Relaxed surfaces of HfZr3BN3 (Pm-3m)

Miller indices refer to the conventional cell with roughly a = 4.6 Å. A slab's termination, or an adsorbate's site, needn't be the most stable one. Unless it was free, the lattice is the bulk crystal's, which may come from another functional.

A (100) slab (2 B, 2 Hf, 6 N and 6 Zr atoms), relaxed in r2SCAN with the first 8 atoms held:
16
Lattice="4.6411 0 0 0 4.6411 0 0 0 21.9616" pbc="T T F"
N 2.321 0 6.212
N 0 2.321 6.212
Zr 2.321 2.321 6.3
Hf 0 0 6.433
N 0 0 8.571
Zr 2.321 0 8.571
Zr 0 2.321 8.571
B 2.321 2.321 8.571
Hf 0 0 10.829
N 2.321 0 10.944
N 0 2.321 10.944
Zr 2.321 2.321 10.882
N 0 0 13.049
Zr 2.321 0 13.116
Zr 0 2.321 13.116
B 2.321 2.321 13.366

A (100) slab (2 B, 2 Hf, 6 N and 6 Zr atoms), relaxed in r2SCAN with the first 8 atoms held:
16
Lattice="4.6411 0 0 0 4.6411 0 0 0 21.9616" pbc="T T F"
B 2.321 2.321 6.082
N 0 0 6.403
Zr 2.321 0 6.355
Zr 0 2.321 6.355
Hf 0 0 8.571
N 2.321 0 8.571
N 0 2.321 8.571
Zr 2.321 2.321 8.571
N 0 0 10.925
Zr 2.321 0 10.86
Zr 0 2.321 10.86
B 2.321 2.321 10.945
Hf 0 0 13.035
N 2.321 0 13.248
N 0 2.321 13.248
Zr 2.321 2.321 13.175

A (100) slab with OH added as an adsorbate (4 B, 1 H, 4 Hf, 12 N, 1 O and 12 Zr atoms), relaxed in r2SCAN with the first 16 atoms held:
34
Lattice="4.6411 4.6411 0 -4.6411 4.6411 0 0 0 21.9616" pbc="T T F"
B -2.321 2.321 6.082
B 2.321 2.321 6.082
N 0 0 6.403
Zr 0 2.321 6.355
Zr -2.321 4.641 6.355
N 0 4.641 6.403
Zr 2.321 4.641 6.355
Zr 0 6.962 6.355
Hf 0 0 8.571
Zr -2.321 2.321 8.571
N 0 2.321 8.571
Zr 2.321 2.321 8.571
N -2.321 4.641 8.571
Hf 0 4.641 8.571
N 2.321 4.641 8.571
N 0 6.962 8.571
N 0 0 10.944
B -2.32 2.321 10.949
Zr 0 2.346 10.88
B 2.321 2.32 10.949
Zr -2.291 4.641 10.881
N -0.001 4.641 10.94
Zr 2.293 4.641 10.878
Zr 0 6.936 10.88
Hf 4.639 4.641 13.041
Zr -2.32 2.322 13.177
N 0.001 2.283 13.21
N -2.351 4.641 13.225
N 2.35 4.641 13.218
Zr -2.32 6.96 13.177
N 0.001 6.999 13.21
Hf 0.008 4.641 13.36
O 0.03 4.641 15.325
H -0.607 4.641 16.036

A (100) slab with OH added as an adsorbate (4 B, 1 H, 4 Hf, 12 N, 1 O and 12 Zr atoms), relaxed in r2SCAN with the first 16 atoms held:
34
Lattice="4.6411 4.6411 0 -4.6411 4.6411 0 0 0 21.9616" pbc="T T F"
B -2.321 2.321 6.082
B 2.321 2.321 6.082
N 0 0 6.403
Zr 0 2.321 6.355
Zr -2.321 4.641 6.355
N 0 4.641 6.403
Zr 2.321 4.641 6.355
Zr 0 6.962 6.355
Hf 0 0 8.571
Zr -2.321 2.321 8.571
N 0 2.321 8.571
Zr 2.321 2.321 8.571
N -2.321 4.641 8.571
Hf 0 4.641 8.571
N 2.321 4.641 8.571
N 0 6.962 8.571
N 0 0 10.921
B -2.32 2.321 10.924
Zr 0.011 2.321 10.88
B 2.321 2.321 10.941
N 0 4.641 10.921
Zr 2.321 4.631 10.878
Zr -2.32 4.651 10.878
Zr -0.01 6.962 10.876
Hf -0.002 4.642 13.045
Hf 4.64 4.64 13.045
Zr -2.32 2.321 13.16
N -0.021 2.321 13.218
N -2.318 4.621 13.216
N 2.323 4.661 13.216
N 0.016 6.962 13.219
Zr -2.315 6.962 13.436
O 2.3 2.321 15.425
H 1.968 2.321 16.319
